Relaxed structures from a DFT study of the C54 TiSi2(001) / 11.9 Cl atoms per nm² / C54 TiSi2(001) junction

They can include metastable forms and reference structures, such as a clean host or a free molecule. Learned potentials proposed many of the starting structures, and made any amorphous part.

The stack (Cl7Si62Ti31), relaxed in r2SCAN under constraints:
100
Lattice="8.2279 0 0 -4.1139 7.1682 0 0 0 40" pbc="T T F"
Ti 2.057 1.195 6.5
Si 4.834 1.195 6.5
Si 7.508 1.195 6.5
Ti -2.057 3.584 6.5
Si 0.72 3.584 6.5
Si 3.394 3.584 6.5
Si -3.394 5.973 6.5
Si -0.72 5.973 6.5
Ti 2.057 5.973 6.5
Ti 0 0 8.63
Si 2.777 0 8.63
Si 5.451 0 8.63
Si -1.337 2.389 8.63
Si 1.337 2.389 8.63
Ti 4.114 2.389 8.63
Ti 0 4.779 8.63
Si 2.777 4.779 8.63
Si 5.451 4.779 8.63
Si 0.723 1.197 10.769
Si 3.39 1.18 10.777
Ti 6.168 1.194 10.773
Si -0.732 3.602 10.781
Ti 2.054 3.583 10.765
Si 4.839 3.58 10.78
Ti -2.06 5.98 10.758
Si 0.71 5.992 10.779
Si 3.386 5.972 10.772
Si 1.354 0.018 12.884
Si 2.725 2.333 12.882
Ti -0.022 2.395 12.903
Si 5.451 2.385 12.905
Si -1.365 4.794 12.908
Si 1.354 4.827 12.87
Ti 4.115 4.782 12.918
Si 2.76 7.152 12.9
Ti -0.017 7.158 12.956
Si 3.32 3.473 14.902
Si 0.672 3.774 14.893
Si -3.342 6.093 14.936
Si 7.468 1.084 14.955
Ti 2.048 1.202 15.145
Si 4.942 1.216 15.104
Ti 6.134 3.55 15.09
Si -0.781 5.908 15.18
Ti 2.073 5.957 15.168
Si 0.136 7.147 16.966
Ti 3.86 2.498 17.174
Cl 2.969 5.068 17.301
Cl 1.477 1.826 17.4
Cl 6.029 3.529 17.471
Cl 3.621 2.638 19.595
Cl 6.561 1.175 19.804
Cl -1.839 6.33 19.769
Ti 4.332 0.369 20.106
Cl 1.214 5.252 20.062
Ti 6.491 1.281 22.221
Ti -1.763 6.126 22.181
Si 1.111 6.114 22.193
Si 0.942 1.173 22.338
Si 3.749 1.172 22.337
Si 3.77 6.19 22.344
Si -0.525 3.554 22.39
Si 5.241 3.84 22.386
Si 2.464 3.53 22.708
Si 3.101 0.037 24.445
Si 5.804 0.098 24.44
Ti 4.445 2.488 24.439
Ti 0.387 4.84 24.371
Si -1.034 2.467 24.49
Si -2.375 4.876 24.48
Si 3.236 4.941 24.524
Ti 0.327 0.074 24.555
Si 1.551 2.356 24.564
Ti 2.411 1.245 26.619
Si 5.187 1.272 26.595
Si 3.721 3.648 26.613
Ti -1.717 3.662 26.62
Si 1.085 3.674 26.605
Si -0.375 6.022 26.588
Ti 2.399 6.058 26.611
Si -0.406 1.286 26.656
Si -3.023 6.033 26.651
Si 1.68 0.073 28.763
Ti 4.457 0.073 28.763
Si 7.234 0.073 28.763
Ti 0.343 2.462 28.763
Si 3.12 2.462 28.763
Si 5.794 2.462 28.763
Si -0.994 4.852 28.763
Si 1.68 4.852 28.763
Ti 4.457 4.852 28.763
Si 1.063 1.268 30.894
Si 3.737 1.268 30.894
Ti 6.514 1.268 30.894
Si -0.377 3.657 30.894
Ti 2.4 3.657 30.894
Si 5.177 3.657 30.894
Ti -1.714 6.046 30.894
Si 1.063 6.046 30.894
Si 3.737 6.046 30.894

The stack (Cl7Si62Ti31), relaxed in r2SCAN under constraints:
100
Lattice="8.2279 0 0 -4.1139 7.1682 0 0 0 40" pbc="T T F"
Ti 2.057 1.195 6.5
Si 4.834 1.195 6.5
Si 7.508 1.195 6.5
Ti -2.057 3.584 6.5
Si 0.72 3.584 6.5
Si 3.394 3.584 6.5
Si -3.394 5.973 6.5
Si -0.72 5.973 6.5
Ti 2.057 5.973 6.5
Ti 0 0 8.63
Si 2.777 0 8.63
Si 5.451 0 8.63
Si -1.337 2.389 8.63
Si 1.337 2.389 8.63
Ti 4.114 2.389 8.63
Ti 0 4.779 8.63
Si 2.777 4.779 8.63
Si 5.451 4.779 8.63
Si 0.725 1.195 10.791
Si 3.382 1.204 10.762
Ti 6.169 1.196 10.779
Si -0.721 3.571 10.786
Ti 2.058 3.584 10.755
Si 4.836 3.596 10.787
Ti -2.056 5.973 10.776
Si 0.73 5.963 10.762
Si 3.391 5.975 10.791
Si 1.363 0.026 12.91
Ti 4.116 0.001 12.889
Si 2.732 2.373 12.877
Si 5.46 2.405 12.907
Si -1.349 4.762 12.902
Si 1.382 4.793 12.876
Si 2.75 7.145 12.914
Ti -0.006 2.372 12.976
Ti 4.117 4.796 12.974
Si 4.907 1.249 14.947
Si 3.356 3.44 14.935
Si 0.761 3.729 14.932
Si -0.791 5.914 14.937
Si 7.476 1.11 15.112
Si -3.373 6.057 15.108
Ti 2.115 1.16 15.188
Ti -2.06 3.591 15.161
Ti 2 6.003 15.154
Cl -0.957 2.344 17.071
Cl 5.06 4.852 17.074
Cl 2.272 1.097 17.436
Cl 1.779 6.04 17.518
Cl 2.769 3.807 19.721
Cl 5.348 1.174 19.877
Cl -0.748 5.622 19.91
Ti 1.974 6.006 20.059
Si -3.96 7.126 20.305
Si 0.179 2.299 20.573
Ti 2.178 3.504 22.139
Ti -1.936 5.879 22.109
Ti 6.301 1.047 22.157
Si 1.06 1.027 22.319
Si -0.849 3.457 22.302
Si 4.903 3.672 22.346
Si 0.892 5.892 22.318
Si 3.531 5.856 22.261
Si 3.552 0.908 22.375
Si -1.211 2.24 24.386
Si 1.455 2.303 24.401
Ti 4.235 2.279 24.386
Ti 0.117 4.648 24.363
Si -2.642 4.698 24.416
Si 2.864 4.66 24.382
Si -1.235 7.025 24.429
Ti -4 7.057 24.418
Si 1.479 7.056 24.401
Si -0.61 1.084 26.544
Ti 2.169 1.081 26.535
Si 4.956 1.074 26.526
Ti -1.941 3.462 26.528
Si 0.848 3.467 26.527
Si 3.5 3.474 26.523
Si -0.599 5.842 26.529
Si -3.274 5.862 26.544
Ti 2.18 5.857 26.536
Ti 0.116 2.272 28.677
Si 2.893 2.272 28.677
Si 5.567 2.272 28.677
Si -1.221 4.661 28.677
Si 1.453 4.661 28.677
Ti 4.23 4.661 28.677
Si -2.66 7.051 28.677
Ti 0.116 7.051 28.677
Si 2.893 7.051 28.677
Si 0.836 1.077 30.807
Si 3.51 1.077 30.807
Ti 6.287 1.077 30.807
Si -0.603 3.467 30.807
Ti 2.173 3.467 30.807
Si 4.95 3.467 30.807
Ti -1.94 5.856 30.807
Si 0.836 5.856 30.807
Si 3.51 5.856 30.807

The stack (Cl7Si62Ti31), relaxed in r2SCAN under constraints:
100
Lattice="8.2279 0 0 -4.1139 7.1682 0 0 0 40" pbc="T T F"
Ti 2.057 1.195 6.5
Si 4.834 1.195 6.5
Si 7.508 1.195 6.5
Ti -2.057 3.584 6.5
Si 0.72 3.584 6.5
Si 3.394 3.584 6.5
Si -3.394 5.973 6.5
Si -0.72 5.973 6.5
Ti 2.057 5.973 6.5
Ti 0 0 8.63
Si 2.777 0 8.63
Si 5.451 0 8.63
Si -1.337 2.389 8.63
Si 1.337 2.389 8.63
Ti 4.114 2.389 8.63
Ti 0 4.779 8.63
Si 2.777 4.779 8.63
Si 5.451 4.779 8.63
Si 0.72 1.195 10.755
Si 3.401 1.192 10.776
Ti 6.176 1.194 10.771
Si -0.74 3.602 10.765
Ti 2.048 3.587 10.785
Si 4.835 3.594 10.782
Ti -2.047 5.968 10.778
Si 0.75 5.963 10.786
Si 3.386 5.973 10.784
Si 1.362 0.052 12.87
Ti -0.021 2.389 12.865
Si 2.751 2.366 12.899
Si 5.48 2.411 12.894
Ti 4.115 4.797 12.946
Ti 0.005 7.158 12.917
Si 2.75 7.165 12.928
Si -1.348 4.774 12.955
Si 1.338 4.762 12.967
Si 4.858 1.313 14.941
Si -3.37 6.2 14.933
Si 7.471 1.15 15
Si 0.716 3.434 15.044
Si 3.353 3.503 14.969
Ti 2.071 1.233 15.143
Ti 2.063 5.935 15.147
Si -0.824 6.005 15.073
Ti 6.146 3.57 15.172
Si -0.133 4.641 16.798
Ti 2.243 3.683 17.242
Cl 4.913 3.676 17.372
Cl 2.172 1.299 17.546
Cl 2.716 6.079 17.459
Cl 2.281 3.827 19.724
Cl 0.543 0.832 20.871
Cl 3.794 1.631 21.607
Cl -0.367 4.111 21.595
Ti 1.559 2.613 21.733
Si 2.557 5.756 22.68
Ti 3.616 1.576 23.972
Ti -0.296 4.066 23.975
Si 0.984 1.767 24.088
Si 2.353 3.811 24.061
Si 0.82 6.453 24.124
Si -1.638 6.444 24.169
Si 5.816 2.765 24.461
Si 3.956 6.388 24.532
Ti 5.822 0.485 26.213
Ti -2.474 5.206 26.2
Si 0.361 5.266 26.227
Si 3.007 0.437 26.267
Si 0.438 0.585 26.346
Si 4.344 2.809 26.287
Si -0.976 2.899 26.292
Ti 1.683 2.864 26.287
Si 2.939 5.154 26.31
Si 2.429 1.646 28.423
Ti -0.383 1.67 28.422
Si 5.088 1.655 28.368
Si -1.717 4.049 28.374
Ti 3.744 4.039 28.417
Si 0.937 4.07 28.41
Si -3.154 6.421 28.386
Ti -0.368 6.435 28.396
Si 2.401 6.439 28.382
Ti 1.68 0.465 30.549
Si 4.457 0.465 30.549
Si 7.131 0.465 30.549
Si 0.343 2.855 30.549
Si 3.017 2.855 30.549
Ti 5.794 2.855 30.549
Si -1.097 5.244 30.549
Ti 1.68 5.244 30.549
Si 4.457 5.244 30.549
Si 0.96 1.66 32.68
Ti 3.737 1.66 32.68
Si 6.514 1.66 32.68
Ti -0.377 4.05 32.68
Si 2.4 4.05 32.68
Si 5.074 4.05 32.68
Si -1.714 6.439 32.68
Si 0.96 6.439 32.68
Ti 3.737 6.439 32.68

One of the parted halves (Cl4Si30Ti16), relaxed in r2SCAN with the first 18 atoms held:
50
Lattice="8.2279 0 0 -4.1139 7.1682 0 0 0 40" pbc="T T F"
Ti 2.057 1.195 6.5
Si 4.834 1.195 6.5
Si 7.508 1.195 6.5
Ti -2.057 3.584 6.5
Si 0.72 3.584 6.5
Si 3.394 3.584 6.5
Si -3.394 5.973 6.5
Si -0.72 5.973 6.5
Ti 2.057 5.973 6.5
Ti 0 0 8.63
Si 2.777 0 8.63
Si 5.451 0 8.63
Si -1.337 2.389 8.63
Si 1.337 2.389 8.63
Ti 4.114 2.389 8.63
Ti 0 4.779 8.63
Si 2.777 4.779 8.63
Si 5.451 4.779 8.63
Si 0.727 1.194 10.77
Si 3.392 1.189 10.774
Ti 6.178 1.193 10.784
Si -0.722 3.587 10.768
Ti 2.052 3.585 10.772
Si 4.831 3.584 10.778
Ti -2.058 5.975 10.771
Si 0.734 5.969 10.782
Si 3.375 5.986 10.791
Si 1.375 0.02 12.902
Ti -0.002 2.385 12.916
Si 2.726 2.369 12.889
Si 5.485 2.406 12.899
Si -1.384 4.739 12.879
Si 1.358 4.771 12.924
Ti 4.109 4.792 12.924
Ti -0.005 7.15 12.939
Si 6.878 0.026 12.967
Si 3.358 3.447 14.922
Si -0.777 5.773 14.948
Si 4.883 1.261 14.951
Si 0.778 3.633 15.014
Si -3.334 6.145 14.979
Si 7.53 1.182 15.122
Ti 6.115 3.551 15.136
Ti 2.028 6.014 15.136
Ti 2.149 1.175 15.183
Ti 6.078 1.202 17.163
Cl 3.353 1.013 17.365
Cl 5.756 3.565 17.507
Cl 1.827 5.992 17.509
Cl -0.128 1.284 18.225

One of the parted halves (Cl3Si32Ti15), relaxed in r2SCAN with the first 18 atoms held:
50
Lattice="8.2279 0 0 -4.1139 7.1682 0 0 0 40" pbc="T T F"
Ti 1.514 0.046 29.345
Si 4.29 0.046 29.345
Si 6.964 0.046 29.345
Si 0.177 2.436 29.345
Si 2.851 2.436 29.345
Ti 5.627 2.436 29.345
Si -1.263 4.825 29.345
Ti 1.514 4.825 29.345
Si 4.29 4.825 29.345
Si 0.794 1.241 31.475
Ti 3.57 1.241 31.475
Si 6.347 1.241 31.475
Ti -0.543 3.631 31.475
Si 2.233 3.631 31.475
Si 4.907 3.631 31.475
Si -1.88 6.02 31.475
Si 0.794 6.02 31.475
Ti 3.57 6.02 31.475
Cl 5.663 1.466 19.489
Cl 0.022 3.468 20.394
Cl 3.584 6.092 20.357
Ti -0.709 1.246 20.736
Si 2.26 0.487 21.402
Si 6.325 1.317 22.848
Ti -0.484 3.573 22.8
Si 4.976 3.752 22.823
Si -1.849 5.742 22.767
Ti 3.518 6.052 22.801
Si 0.619 1.228 22.962
Si 2.307 3.8 23.014
Si 0.821 5.773 22.998
Si 3.626 1.289 23.269
Si 0.166 0.021 25.01
Ti 5.572 0.074 24.993
Si -1.246 2.437 25.002
Ti 1.563 2.425 25.032
Si 0.152 4.786 25.08
Ti -2.597 4.851 25.075
Si 2.892 4.867 25.078
Si -1.38 7.116 25.106
Si 4.445 2.566 25.16
Ti -0.543 1.244 27.169
Si 2.261 1.232 27.192
Si 4.879 1.239 27.202
Si -1.857 3.613 27.204
Si 0.8 3.611 27.189
Ti 3.562 3.643 27.216
Si -3.345 6.032 27.215
Ti -0.543 6.011 27.204
Si 2.222 6.049 27.181

One of the parted halves (Cl3Si30Ti15), relaxed in r2SCAN with the first 18 atoms held:
48
Lattice="8.2279 0 0 -4.1139 7.1682 0 0 0 40" pbc="T T F"
Ti 2.057 1.195 6.5
Si 4.834 1.195 6.5
Si 7.508 1.195 6.5
Ti -2.057 3.584 6.5
Si 0.72 3.584 6.5
Si 3.394 3.584 6.5
Si -3.394 5.973 6.5
Si -0.72 5.973 6.5
Ti 2.057 5.973 6.5
Ti 0 0 8.63
Si 2.777 0 8.63
Si 5.451 0 8.63
Si -1.337 2.389 8.63
Si 1.337 2.389 8.63
Ti 4.114 2.389 8.63
Ti 0 4.779 8.63
Si 2.777 4.779 8.63
Si 5.451 4.779 8.63
Si 0.727 1.194 10.773
Si 3.386 1.195 10.773
Ti 6.17 1.195 10.78
Si -0.728 3.585 10.773
Ti 2.056 3.584 10.78
Si 4.841 3.584 10.772
Ti -2.058 5.974 10.78
Si 0.727 5.973 10.773
Si 3.385 5.974 10.772
Si 1.366 0.022 12.91
Ti 4.113 0 12.932
Ti -0.001 2.389 12.931
Si 2.746 2.367 12.91
Si 5.481 2.412 12.91
Si -1.369 4.756 12.909
Si 1.366 4.801 12.91
Ti 4.113 4.779 12.93
Si 2.745 7.146 12.91
Si 7.457 1.083 14.983
Si 4.885 1.307 14.983
Si 3.343 3.473 14.982
Si 0.77 3.696 14.983
Si -0.771 5.86 14.982
Si -3.344 6.083 14.983
Ti 2.055 1.195 15.221
Ti 6.168 3.585 15.223
Ti 2.055 5.974 15.223
Cl 2.062 1.194 17.454
Cl -2.056 3.585 17.455
Cl 2.057 5.976 17.455

One of the parted halves (Cl4Si32Ti16), relaxed in r2SCAN with the first 18 atoms held:
52
Lattice="8.2279 0 0 -4.1139 7.1682 0 0 0 40" pbc="T T F"
Ti 1.514 0.046 29.345
Si 4.29 0.046 29.345
Si 6.964 0.046 29.345
Si 0.177 2.436 29.345
Si 2.851 2.436 29.345
Ti 5.627 2.436 29.345
Si -1.263 4.825 29.345
Ti 1.514 4.825 29.345
Si 4.29 4.825 29.345
Si 0.794 1.241 31.475
Ti 3.57 1.241 31.475
Si 6.347 1.241 31.475
Ti -0.543 3.631 31.475
Si 2.233 3.631 31.475
Si 4.907 3.631 31.475
Si -1.88 6.02 31.475
Si 0.794 6.02 31.475
Ti 3.57 6.02 31.475
Cl 5.773 1.211 19.35
Cl 3.213 3.155 19.388
Cl -0.102 3.483 20.347
Cl 3.627 6.078 20.408
Ti -0.541 1.212 20.805
Ti 4.348 2.145 21.025
Si 2.221 0.489 21.3
Si -1.707 5.809 22.746
Ti -0.448 3.564 22.78
Si 5.037 3.836 22.772
Ti 3.508 6.075 22.822
Si 6.343 1.278 22.874
Si 2.299 3.725 22.923
Si 0.674 1.246 22.995
Si 0.875 5.75 23.015
Si 3.424 1.444 23.331
Si 0.168 0.02 25.029
Ti 5.594 0.069 25.014
Si -1.242 2.441 24.983
Ti -2.588 4.848 25.024
Si 2.884 4.821 25.036
Ti 1.568 2.427 25.066
Si 0.151 4.773 25.08
Si -1.36 7.104 25.095
Si 4.463 2.565 25.19
Ti -0.548 1.241 27.167
Si 2.264 1.221 27.199
Si 4.883 1.241 27.207
Si -1.862 3.621 27.198
Si 0.797 3.612 27.195
Ti 3.562 3.649 27.218
Si -3.343 6.021 27.203
Ti -0.541 6.01 27.201
Si 2.23 6.037 27.178

One of the parted halves (Cl3Si30Ti16), relaxed in r2SCAN with the first 18 atoms held:
49
Lattice="8.2279 0 0 -4.1139 7.1682 0 0 0 40" pbc="T T F"
Ti 2.057 1.195 6.5
Si 4.834 1.195 6.5
Si 7.508 1.195 6.5
Ti -2.057 3.584 6.5
Si 0.72 3.584 6.5
Si 3.394 3.584 6.5
Si -3.394 5.973 6.5
Si -0.72 5.973 6.5
Ti 2.057 5.973 6.5
Ti 0 0 8.63
Si 2.777 0 8.63
Si 5.451 0 8.63
Si -1.337 2.389 8.63
Si 1.337 2.389 8.63
Ti 4.114 2.389 8.63
Ti 0 4.779 8.63
Si 2.777 4.779 8.63
Si 5.451 4.779 8.63
Si 0.713 1.202 10.768
Si 3.386 1.192 10.76
Ti 6.162 1.197 10.791
Si -0.734 3.59 10.779
Ti 2.055 3.586 10.768
Si 4.849 3.573 10.786
Ti -2.06 5.978 10.763
Si 0.717 5.977 10.775
Si 3.386 5.968 10.765
Si 1.358 0.026 12.888
Ti 4.102 0.006 12.913
Si 2.712 2.334 12.87
Ti -0.035 2.383 12.917
Si -1.359 4.787 12.914
Si 1.337 4.794 12.898
Ti 4.127 4.799 12.9
Si 2.753 7.132 12.913
Si 5.439 2.371 12.971
Si 3.398 3.473 14.859
Si 0.756 3.671 14.949
Si 7.467 1.027 14.99
Si -0.689 5.882 15.014
Si -3.282 6.095 14.951
Ti 2.059 1.232 15.126
Ti 6.152 3.585 15.126
Ti 2.101 5.907 15.146
Si 4.851 1.151 15.155
Ti 3.943 2.704 17.043
Cl 2.869 4.963 17.457
Cl 2.143 1.305 17.608
Cl 6.099 3.462 17.594

One of the parted halves (Cl4Si32Ti15), relaxed in r2SCAN with the first 18 atoms held:
51
Lattice="8.2279 0 0 -4.1139 7.1682 0 0 0 40" pbc="T T F"
Ti 1.514 0.046 29.345
Si 4.29 0.046 29.345
Si 6.964 0.046 29.345
Si 0.177 2.436 29.345
Si 2.851 2.436 29.345
Ti 5.627 2.436 29.345
Si -1.263 4.825 29.345
Ti 1.514 4.825 29.345
Si 4.29 4.825 29.345
Si 0.794 1.241 31.475
Ti 3.57 1.241 31.475
Si 6.347 1.241 31.475
Ti -0.543 3.631 31.475
Si 2.233 3.631 31.475
Si 4.907 3.631 31.475
Si -1.88 6.02 31.475
Si 0.794 6.02 31.475
Ti 3.57 6.02 31.475
Cl 0.537 1.1 18.344
Cl -0.216 3.537 20.383
Cl 3.46 5.92 20.387
Ti -0.149 1.131 20.463
Cl 5.616 1.209 20.554
Si 2.172 0.404 21.445
Si 6.222 1.436 22.779
Ti -0.462 3.579 22.799
Si -1.842 5.701 22.809
Ti 3.585 5.985 22.788
Si 5.018 3.724 22.851
Si 0.504 1.211 22.968
Si 2.335 3.742 23
Si 0.845 5.734 23.004
Si 3.44 1.359 23.304
Ti 5.572 0.093 24.913
Ti 1.542 2.422 25.04
Si -1.237 2.454 25.033
Si -3.969 7.162 25.022
Ti -2.594 4.841 25.093
Si 0.151 4.792 25.092
Si 2.885 4.849 25.062
Si -1.391 7.112 25.108
Si 4.447 2.558 25.167
Ti -0.538 1.237 27.174
Si 2.264 1.232 27.193
Si 4.883 1.227 27.19
Si -1.854 3.607 27.213
Si 0.808 3.614 27.19
Ti 3.567 3.644 27.22
Si -3.352 6.026 27.222
Ti -0.548 6.015 27.206
Si 2.22 6.056 27.16

One of the parted halves (Cl4Si30Ti16), relaxed in r2SCAN with the first 18 atoms held:
50
Lattice="8.2279 0 0 -4.1139 7.1682 0 0 0 40" pbc="T T F"
Ti 2.057 1.195 6.5
Si 4.834 1.195 6.5
Si 7.508 1.195 6.5
Ti -2.057 3.584 6.5
Si 0.72 3.584 6.5
Si 3.394 3.584 6.5
Si -3.394 5.973 6.5
Si -0.72 5.973 6.5
Ti 2.057 5.973 6.5
Ti 0 0 8.63
Si 2.777 0 8.63
Si 5.451 0 8.63
Si -1.337 2.389 8.63
Si 1.337 2.389 8.63
Ti 4.114 2.389 8.63
Ti 0 4.779 8.63
Si 2.777 4.779 8.63
Si 5.451 4.779 8.63
Si 0.722 1.2 10.774
Si 3.387 1.195 10.77
Ti 6.164 1.196 10.783
Si -0.734 3.588 10.781
Ti 2.059 3.582 10.77
Si 4.854 3.572 10.79
Ti -2.052 5.973 10.772
Si 0.723 5.971 10.767
Si 3.397 5.973 10.778
Si 1.39 0.019 12.887
Ti 4.117 0.004 12.915
Ti 0.006 2.407 12.938
Si 2.739 2.37 12.9
Si -1.357 4.787 12.923
Si 1.385 4.818 12.879
Ti 4.12 4.765 12.925
Si 2.744 7.152 12.898
Si 5.465 2.363 12.965
Si 0.777 3.784 14.948
Si -3.357 6.113 14.921
Si 7.46 1.129 14.95
Si 3.333 3.412 14.977
Si -0.779 5.925 15.013
Si 4.814 1.21 15.117
Ti -2.027 3.545 15.133
Ti 2.114 6.007 15.134
Ti 1.967 1.215 15.179
Ti 6.263 1.188 17.159
Cl 0.759 1.378 17.36
Cl -1.834 3.566 17.507
Cl 2.472 5.994 17.505
Cl 4.231 1.102 18.205

One of the parted halves (Cl3Si32Ti15), relaxed in r2SCAN with the first 18 atoms held:
50
Lattice="8.2279 0 0 -4.1139 7.1682 0 0 0 40" pbc="T T F"
Ti 1.514 0.046 29.345
Si 4.29 0.046 29.345
Si 6.964 0.046 29.345
Si 0.177 2.436 29.345
Si 2.851 2.436 29.345
Ti 5.627 2.436 29.345
Si -1.263 4.825 29.345
Ti 1.514 4.825 29.345
Si 4.29 4.825 29.345
Si 0.794 1.241 31.475
Ti 3.57 1.241 31.475
Si 6.347 1.241 31.475
Ti -0.543 3.631 31.475
Si 2.233 3.631 31.475
Si 4.907 3.631 31.475
Si -1.88 6.02 31.475
Si 0.794 6.02 31.475
Ti 3.57 6.02 31.475
Cl 5.668 1.469 19.483
Cl 0.022 3.469 20.395
Cl 3.579 6.092 20.359
Ti -0.71 1.247 20.736
Si 2.256 0.49 21.4
Si 6.323 1.317 22.847
Ti -0.486 3.574 22.8
Si 4.975 3.754 22.822
Si -1.851 5.744 22.766
Ti 3.516 6.053 22.801
Si 0.617 1.23 22.963
Si 2.304 3.801 23.014
Si 0.819 5.775 22.999
Si 3.622 1.291 23.269
Si 0.165 0.021 25.01
Ti 5.571 0.074 24.993
Si -1.247 2.437 25.002
Ti 1.562 2.425 25.032
Si 0.152 4.786 25.08
Ti -2.598 4.851 25.075
Si 2.891 4.867 25.078
Si -1.38 7.116 25.106
Si 4.445 2.566 25.16
Ti -0.543 1.243 27.17
Si 2.261 1.232 27.192
Si 4.879 1.239 27.202
Si -1.857 3.613 27.204
Si 0.799 3.611 27.189
Ti 3.562 3.643 27.216
Si -3.345 6.032 27.215
Ti -0.543 6.011 27.204
Si 2.222 6.049 27.181

One of the parted halves (Cl3Si30Ti16), relaxed in r2SCAN with the first 18 atoms held:
49
Lattice="8.2279 0 0 -4.1139 7.1682 0 0 0 40" pbc="T T F"
Ti 2.057 1.195 6.5
Si 4.834 1.195 6.5
Si 7.508 1.195 6.5
Ti -2.057 3.584 6.5
Si 0.72 3.584 6.5
Si 3.394 3.584 6.5
Si -3.394 5.973 6.5
Si -0.72 5.973 6.5
Ti 2.057 5.973 6.5
Ti 0 0 8.63
Si 2.777 0 8.63
Si 5.451 0 8.63
Si -1.337 2.389 8.63
Si 1.337 2.389 8.63
Ti 4.114 2.389 8.63
Ti 0 4.779 8.63
Si 2.777 4.779 8.63
Si 5.451 4.779 8.63
Si 0.725 1.197 10.769
Si 3.388 1.19 10.771
Ti 6.165 1.197 10.784
Si -0.735 3.591 10.776
Ti 2.057 3.582 10.772
Si 4.854 3.573 10.785
Ti -2.054 5.974 10.771
Si 0.72 5.974 10.77
Si 3.401 5.967 10.771
Si 1.377 0.013 12.889
Ti 4.123 0.006 12.925
Ti 0.011 2.411 12.913
Si 2.758 2.373 12.902
Si -1.351 4.789 12.919
Si 1.379 4.81 12.89
Ti 4.123 4.762 12.916
Si 2.741 7.128 12.887
Si 5.456 2.368 12.972
Si 7.44 1.149 14.894
Si -3.376 6.099 14.941
Si 3.288 3.462 14.984
Si 0.728 3.777 14.952
Si -0.808 5.952 15.025
Ti 1.981 1.217 15.139
Ti 6.174 3.57 15.134
Ti 2.076 6.016 15.13
Si 4.788 1.219 15.152
Ti 6.53 1.222 17.086
Cl 0.779 1.385 17.476
Cl 6.097 3.478 17.603
Cl 2.101 6.116 17.612

One of the parted halves (Cl4Si32Ti15), relaxed in r2SCAN with the first 18 atoms held:
51
Lattice="8.2279 0 0 -4.1139 7.1682 0 0 0 40" pbc="T T F"
Ti 1.514 0.046 29.345
Si 4.29 0.046 29.345
Si 6.964 0.046 29.345
Si 0.177 2.436 29.345
Si 2.851 2.436 29.345
Ti 5.627 2.436 29.345
Si -1.263 4.825 29.345
Ti 1.514 4.825 29.345
Si 4.29 4.825 29.345
Si 0.794 1.241 31.475
Ti 3.57 1.241 31.475
Si 6.347 1.241 31.475
Ti -0.543 3.631 31.475
Si 2.233 3.631 31.475
Si 4.907 3.631 31.475
Si -1.88 6.02 31.475
Si 0.794 6.02 31.475
Ti 3.57 6.02 31.475
Cl 0.526 1.099 18.343
Cl -0.222 3.536 20.383
Cl 3.449 5.919 20.387
Ti -0.153 1.13 20.464
Cl 5.611 1.21 20.554
Si 2.168 0.401 21.444
Si 6.219 1.434 22.776
Ti -0.465 3.578 22.799
Si -1.847 5.698 22.808
Ti 3.582 5.985 22.788
Si 5.015 3.722 22.85
Si 0.503 1.211 22.968
Si 2.334 3.741 23.001
Si 0.842 5.732 23.002
Si 3.435 1.359 23.304
Ti 5.571 0.092 24.912
Ti 1.541 2.421 25.041
Si -1.239 2.452 25.032
Si -3.971 7.161 25.022
Ti -2.596 4.84 25.093
Si 0.15 4.791 25.091
Si 2.883 4.848 25.062
Si -1.391 7.111 25.107
Si 4.445 2.556 25.167
Ti -0.538 1.237 27.174
Si 2.263 1.231 27.192
Si 4.883 1.226 27.19
Si -1.855 3.607 27.213
Si 0.808 3.614 27.19
Ti 3.566 3.644 27.22
Si -3.353 6.025 27.222
Ti -0.549 6.015 27.206
Si 2.22 6.056 27.159

One of the parted halves (Cl4Si30Ti17), relaxed in r2SCAN with the first 18 atoms held:
51
Lattice="8.2279 0 0 -4.1139 7.1682 0 0 0 40" pbc="T T F"
Ti 2.057 1.195 6.5
Si 4.834 1.195 6.5
Si 7.508 1.195 6.5
Ti -2.057 3.584 6.5
Si 0.72 3.584 6.5
Si 3.394 3.584 6.5
Si -3.394 5.973 6.5
Si -0.72 5.973 6.5
Ti 2.057 5.973 6.5
Ti 0 0 8.63
Si 2.777 0 8.63
Si 5.451 0 8.63
Si -1.337 2.389 8.63
Si 1.337 2.389 8.63
Ti 4.114 2.389 8.63
Ti 0 4.779 8.63
Si 2.777 4.779 8.63
Si 5.451 4.779 8.63
Si 0.734 1.19 10.768
Si 3.394 1.184 10.766
Ti 6.177 1.193 10.789
Si -0.717 3.577 10.769
Ti 2.058 3.584 10.761
Si 4.84 3.583 10.775
Ti -2.061 5.974 10.77
Si 0.73 5.966 10.776
Si 3.367 5.989 10.792
Si 1.36 0.008 12.918
Ti 0.015 2.389 12.905
Si 2.757 2.367 12.871
Si 5.47 2.398 12.93
Si -1.36 4.742 12.875
Si 1.375 4.78 12.915
Ti 4.114 4.772 12.91
Ti 0.011 7.161 12.914
Si 6.898 0.026 12.97
Si 3.329 3.459 14.934
Si -0.714 5.8 14.927
Si 4.867 1.229 15.005
Si 0.774 3.649 15.011
Si -3.348 6.009 15.002
Ti 2.072 1.184 15.113
Ti 6.17 3.573 15.127
Ti 2.095 6.009 15.118
Si -0.612 1.331 15.162
Ti 0.141 0.015 17.143
Ti 6.134 1.304 17.192
Cl 2.372 0.867 17.52
Cl 5.756 3.653 17.539
Cl 2.114 6.024 17.597
Cl -0.578 1.304 19.097
